Relaxed structures from a DFT study of an ordered monolayer of the thiol C4H10S (R-SH → RS* + ½ H2, R = butyl) on bare Ni(111)

They can include metastable forms, forms that only their symmetry keeps from distorting, and reference structures, such as a clean host or a free molecule. Many lattices were held, and may come from another functional. Learned potentials proposed many of the starting structures, and made any amorphous part.

A slab (8 C, 18 H, 28 Ni and 2 S atoms, net moment 17.2 μB), relaxed in rev-vdW-DF2 with the first 14 atoms held:
56
Lattice="-8.576 -2.122 0 0 -4.244 0 0 0 30" pbc="T T F"
Ni -6.126 -4.951 1
Ni -3.675 -4.951 1
Ni -7.351 -2.829 1
Ni -4.901 -2.829 1
Ni -2.45 -2.829 1
Ni 0 -2.829 1
Ni -1.225 -0.707 1
Ni -7.351 -5.659 3.001
Ni -6.126 -3.537 3.001
Ni -3.675 -3.537 3.001
Ni -1.225 -3.537 3.001
Ni -4.901 -1.415 3.001
Ni -2.45 -1.415 3.001
Ni 0 -1.415 3.001
Ni -7.351 -4.255 5.027
Ni -4.912 -4.241 5.02
Ni -2.447 -4.246 5.017
Ni -6.128 -2.114 5.033
Ni -3.688 -2.13 5.017
Ni -1.223 -2.127 5.008
Ni -0.008 -0.002 5.028
Ni -3.679 -4.963 6.972
Ni -7.35 -2.823 6.97
Ni -2.477 -2.848 7.019
Ni -8.544 -4.979 7.077
Ni -6.116 -4.972 7.119
Ni -4.885 -2.839 7.095
Ni -1.242 -0.725 7.065
S -1.104 -2.111 8.755
S -5.614 -3.799 8.898
H -3.709 -1.036 9.349
H -8.117 -2.629 9.719
C -4.228 -4.494 9.928
H -3.519 -3.662 10.085
C -0.396 -1.064 10.133
H -1.197 -0.348 10.379
H -7.769 -4.731 11.023
H -5.432 -1.659 11.025
C -4.76 -5.05 11.241
C -0.011 -1.929 11.32
H -0.865 -2.566 11.611
H -3.018 -2.019 11.63
H -5.372 -4.283 11.752
H -7.268 -2.606 12.238
C -3.622 -1.259 12.16
H -2.942 -4.648 12.344
C -8.156 -3.201 12.519
H -0.376 -0.346 12.744
H -4.788 -2.679 13.34
C -4.109 -1.823 13.494
H -7.065 -4.765 13.587
C -7.859 -4.023 13.772
H -4.659 -5.306 14.071
H -0.179 -2.452 14.104
H -3.268 -2.17 14.116
H -7.534 -3.379 14.604

A slab (8 C, 18 H, 28 Ni and 2 S atoms, net moment 17.1 μB), relaxed in rev-vdW-DF2 with the first 14 atoms held:
56
Lattice="-8.576 -2.122 0 0 -4.244 0 0 0 30" pbc="T T F"
Ni -6.126 -4.951 1
Ni -3.675 -4.951 1
Ni -7.351 -2.829 1
Ni -4.901 -2.829 1
Ni -2.45 -2.829 1
Ni 0 -2.829 1
Ni -1.225 -0.707 1
Ni -7.351 -5.659 3.001
Ni -6.126 -3.537 3.001
Ni -3.675 -3.537 3.001
Ni -1.225 -3.537 3.001
Ni -4.901 -1.415 3.001
Ni -2.45 -1.415 3.001
Ni 0 -1.415 3.001
Ni -2.453 -4.256 5.024
Ni -7.361 -4.25 5.015
Ni -4.899 -4.248 5.01
Ni -0.011 -4.242 5.017
Ni -6.123 -2.124 5.018
Ni -3.684 -2.123 5.03
Ni -1.226 -2.117 5.031
Ni -6.146 -4.969 7.015
Ni -7.356 -2.842 6.978
Ni -2.451 -2.825 6.966
Ni -8.546 -4.965 7.088
Ni -3.653 -4.977 7.085
Ni -4.925 -2.843 7.072
Ni -1.224 -0.732 7.099
S -4.746 -4.186 8.785
S -0.694 -3.838 8.87
H -7.238 -3.022 9.393
H -3.076 -2.602 9.609
C -8.103 -2.657 9.973
C -3.896 -3.155 10.093
H -0.116 -1.414 10.287
H -4.663 -2.432 10.413
H -6.942 -5.291 10.815
H -2.616 -4.706 10.851
C -7.666 -6.053 11.158
C -3.399 -4.025 11.232
H -8.539 -5.506 11.561
H -4.222 -4.663 11.605
H -6.208 -3.248 11.869
H -2.061 -2.503 11.978
C -7.055 -2.664 12.273
C -2.844 -3.174 12.378
H -7.805 -3.408 12.596
H -3.646 -2.515 12.753
H -5.82 -5.362 13.204
H -1.451 -0.402 13.196
C -2.277 -3.998 13.533
C -6.595 -1.851 13.482
H -7.435 -5.536 13.927
H -3.05 -4.648 13.976
H -1.89 -3.345 14.332
H -6.176 -2.505 14.263

A slab (8 C, 18 H, 28 Ni and 2 S atoms, net moment 17.2 μB), relaxed in rev-vdW-DF2 with the first 14 atoms held:
56
Lattice="-8.576 -2.122 0 0 -4.244 0 0 0 30" pbc="T T F"
Ni -6.126 -4.951 1
Ni -3.675 -4.951 1
Ni -7.351 -2.829 1
Ni -4.901 -2.829 1
Ni -2.45 -2.829 1
Ni 0 -2.829 1
Ni -1.225 -0.707 1
Ni -7.351 -5.659 3.001
Ni -6.126 -3.537 3.001
Ni -3.675 -3.537 3.001
Ni -1.225 -3.537 3.001
Ni -4.901 -1.415 3.001
Ni -2.45 -1.415 3.001
Ni 0 -1.415 3.001
Ni -2.444 -4.263 5.038
Ni -7.35 -4.248 5.016
Ni -4.895 -4.242 5.009
Ni -0.004 -4.234 5.034
Ni -6.129 -2.116 5.01
Ni -3.681 -2.13 5.024
Ni -1.217 -2.119 5.015
Ni -6.131 -4.944 7.043
Ni -7.351 -2.809 6.979
Ni -4.914 -2.813 7.047
Ni -2.444 -2.845 6.966
Ni -8.567 -4.956 7.093
Ni -3.651 -4.975 7.074
Ni -1.241 -0.712 7.104
S -4.866 -4.318 8.752
S -0.353 -1.624 8.882
H -2.43 -2.87 9.261
H -6.664 -5.668 9.748
C -1.61 -2.538 9.923
C -5.687 -5.317 10.119
H -5.024 -1.943 10.245
H -1.072 -3.437 10.266
H -2.647 -0.811 10.699
C -2.149 -1.72 11.085
H -6.567 -3.699 11.23
C -5.806 -4.484 11.383
H -4.847 -3.966 11.579
H -2.949 -2.323 11.565
H -0.342 -0.696 11.683
C -1.106 -1.352 12.14
H -7.109 -5.881 12.4
H -0.57 -2.267 12.453
C -6.166 -5.34 12.601
H -5.393 -1.873 12.732
H -2.3 -4.022 13.063
C -1.727 -0.672 13.359
H -7.094 -3.776 13.812
C -6.299 -4.534 13.892
H -2.422 -1.353 13.879
H -5.359 -4.007 14.128
H -0.963 -0.355 14.087
H -6.539 -5.186 14.746

A slab (4 C, 9 H, 16 Ni and 1 S atoms, net moment 10.1 μB), relaxed in rev-vdW-DF2 with the first 8 atoms held:
30
Lattice="-2.4503 4.244 0 -4.9006 0 0 0 0 30" pbc="T T F"
Ni -4.901 1.415 1
Ni -2.45 1.415 1
Ni -6.126 3.537 1
Ni -3.675 3.537 1
Ni -3.675 0.707 3.001
Ni -1.225 0.707 3.001
Ni -4.901 2.829 3.001
Ni -2.45 2.829 3.001
Ni -4.899 0.001 5.007
Ni -2.447 0.001 5.016
Ni -3.673 2.125 5.05
Ni -1.224 2.116 5.016
Ni -6.126 3.526 6.984
Ni -4.867 1.414 7.06
Ni -2.498 1.422 7.085
Ni -3.671 3.527 7.069
S -1.293 0.721 8.73
H -4.665 2.985 9.84
C -4.15 3.885 10.212
H -2.228 2.929 10.342
H -2.4 0.246 10.813
C -2.88 3.554 10.979
H -4.771 0.243 11.181
H -3.737 1.913 12.099
C -3.171 2.84 12.303
H -1.227 1.871 12.48
H -3.833 3.471 12.924
C -1.9 2.505 13.08
H -6.245 3.421 13.343
H -2.126 1.97 14.016

A slab (4 C, 9 H, 16 Ni and 1 S atoms, net moment 9.8 μB), relaxed in rev-vdW-DF2 with the first 8 atoms held:
30
Lattice="-4.9006 0 0 0 -4.244 0 0 0 30" pbc="T T F"
Ni -2.45 -2.829 1
Ni 0 -2.829 1
Ni -3.675 -0.707 1
Ni -1.225 -0.707 1
Ni -3.675 -3.537 3.001
Ni -1.225 -3.537 3.001
Ni -2.45 -1.415 3.001
Ni 0 -1.415 3.001
Ni -3.676 -2.126 5.029
Ni -1.227 -2.135 5.048
Ni -4.899 -0.001 5.01
Ni -2.45 -0.002 5.007
Ni -3.666 -0.723 7.022
Ni -1.224 -0.7 6.991
Ni -2.422 -2.817 7.092
Ni -0.033 -2.795 7.088
S -3.698 -3.418 8.736
H -2.965 -1.478 10.001
C -3.505 -2.394 10.287
H -0.524 -1.427 10.266
H -2.863 -3.006 10.942
C -4.845 -2.092 10.935
H -0.529 -3.026 11.033
H -4.06 -0.528 12.21
C -4.668 -1.446 12.314
H -1.696 -0.431 12.369
H -4.084 -2.126 12.962
C -1.091 -1.109 12.995
H -1.69 -2.017 13.171
H -0.932 -0.618 13.968

A slab (4 C, 9 H, 16 Ni and 1 S atoms, net moment 10.2 μB), relaxed in rev-vdW-DF2 with the first 8 atoms held:
30
Lattice="-2.4503 4.244 0 -4.9006 0 0 0 0 30" pbc="T T F"
Ni -4.901 1.415 1
Ni -2.45 1.415 1
Ni -6.126 3.537 1
Ni -3.675 3.537 1
Ni -3.675 0.707 3.001
Ni -1.225 0.707 3.001
Ni -4.901 2.829 3.001
Ni -2.45 2.829 3.001
Ni -2.444 0.003 5.024
Ni -3.669 2.126 5.049
Ni -1.228 2.12 5.007
Ni -2.453 4.243 5.005
Ni -4.906 1.411 6.996
Ni -6.141 3.528 6.977
Ni -2.485 1.421 7.102
Ni -3.685 3.507 7.104
S -1.581 0.513 8.849
H -5.932 3.308 9.43
C -5.302 4.012 9.999
H -3.488 0.603 10.335
H -3.916 2.55 10.751
C -4.595 3.324 11.155
H -1.271 1.922 11.609
H -3.951 4.048 11.688
C -5.577 2.687 12.141
H -6.3 3.448 12.486
H -4.119 1.325 13.023
C -4.868 2.068 13.344
H -4.335 2.839 13.926
H -5.575 1.565 14.023

A slab (4 C, 9 H, 20 Ni and 1 S atoms, net moment 12.2 μB), relaxed in rev-vdW-DF2 with the first 10 atoms held:
34
Lattice="-6.1257 2.122 0 0 -4.244 0 0 0 30" pbc="T T F"
Ni -2.45 -2.829 1
Ni 0 -2.829 1
Ni -3.675 -0.707 1
Ni -1.225 -0.707 1
Ni -4.901 1.415 1
Ni -1.225 -3.537 3.001
Ni -4.901 -1.415 3.001
Ni -2.45 -1.415 3.001
Ni 0 -1.415 3.001
Ni -3.675 0.707 3.001
Ni -0.002 -4.239 5.015
Ni -3.682 -2.116 5.015
Ni -1.22 -2.124 5.022
Ni -4.905 0.008 5.042
Ni -2.463 -0.001 5.025
Ni -2.448 -2.831 7.004
Ni -1.232 -0.709 7.005
Ni -0.066 -2.819 7.073
Ni -3.616 -0.694 7.079
Ni -4.908 1.417 7.054
S -4.854 -1.384 8.702
H -2.692 0.842 9.6
C -4.48 -2.379 10.238
H -5.103 0.957 10.175
H -2.398 -1.798 10.289
C -3.011 -2.711 10.406
H -4.841 -1.746 11.065
H -0.988 -0.205 11.198
C -2.763 0.901 11.78
H -0.646 -2.856 11.911
H -3.41 0.011 11.893
C -1.304 -3.74 11.979
H -3.074 -2.636 12.571
H -1.137 0.031 12.959

A slab (4 C, 9 H, 20 Ni and 1 S atoms, net moment 12.3 μB), relaxed in rev-vdW-DF2 with the first 10 atoms held:
34
Lattice="-6.1257 2.122 0 0 -4.244 0 0 0 30" pbc="T T F"
Ni -2.45 -2.829 1
Ni 0 -2.829 1
Ni -3.675 -0.707 1
Ni -1.225 -0.707 1
Ni -4.901 1.415 1
Ni -1.225 -3.537 3.001
Ni -4.901 -1.415 3.001
Ni -2.45 -1.415 3.001
Ni 0 -1.415 3.001
Ni -3.675 0.707 3.001
Ni -0.004 -4.241 5.018
Ni -3.683 -2.128 5.02
Ni -1.226 -2.118 5.031
Ni -4.903 0.006 5.025
Ni -2.446 -0.007 5.025
Ni -2.472 -2.826 7.004
Ni -0.002 -2.802 7.041
Ni -3.667 -0.704 7.002
Ni -1.275 -0.713 7.102
Ni -4.87 1.42 7.085
S -0.004 -0.153 8.746
H -4.081 -0.101 9.823
H -0.391 -2.051 10.199
C -5.887 0.97 10.309
H -3.803 -2.722 10.464
C -4.434 0.622 10.584
H -0.179 -0.511 11.101
H -2.481 -1.134 11.577
C -4.259 0.05 11.996
H -4.926 -0.823 12.125
H -2.136 0.505 12.177
C -2.815 -0.358 12.284
H -4.591 0.801 12.737
H -2.699 -0.753 13.305

A slab (4 C, 9 H, 20 Ni and 1 S atoms, net moment 12.3 μB), relaxed in rev-vdW-DF2 with the first 10 atoms held:
34
Lattice="-6.1257 2.122 0 0 -4.244 0 0 0 30" pbc="T T F"
Ni -2.45 -2.829 1
Ni 0 -2.829 1
Ni -3.675 -0.707 1
Ni -1.225 -0.707 1
Ni -4.901 1.415 1
Ni -1.225 -3.537 3.001
Ni -4.901 -1.415 3.001
Ni -2.45 -1.415 3.001
Ni 0 -1.415 3.001
Ni -3.675 0.707 3.001
Ni -6.125 -2.117 5.039
Ni -3.682 -2.127 5.021
Ni -1.22 -2.119 5.016
Ni -4.9 0.001 5.016
Ni -2.441 -0.003 5.027
Ni -2.461 -2.835 7.006
Ni -3.671 -0.711 7.009
Ni -6.124 -0.723 7.061
Ni -1.286 -0.695 7.082
Ni -4.847 1.427 7.062
S -0.094 -1.435 8.699
H -1.579 -2.873 9.941
C -0.768 -2.204 10.27
H -5.407 -1.626 10.42
H -4.15 0.509 10.702
H -1.193 -1.362 10.839
C -5.815 -0.818 11.051
C -4.675 0.061 11.567
H -0.189 -3.428 11.913
H -3.244 -1.557 11.887
H -5.094 0.898 12.149
C -3.678 -0.706 12.435
H -2.851 -0.054 12.761
H -4.162 -1.107 13.342
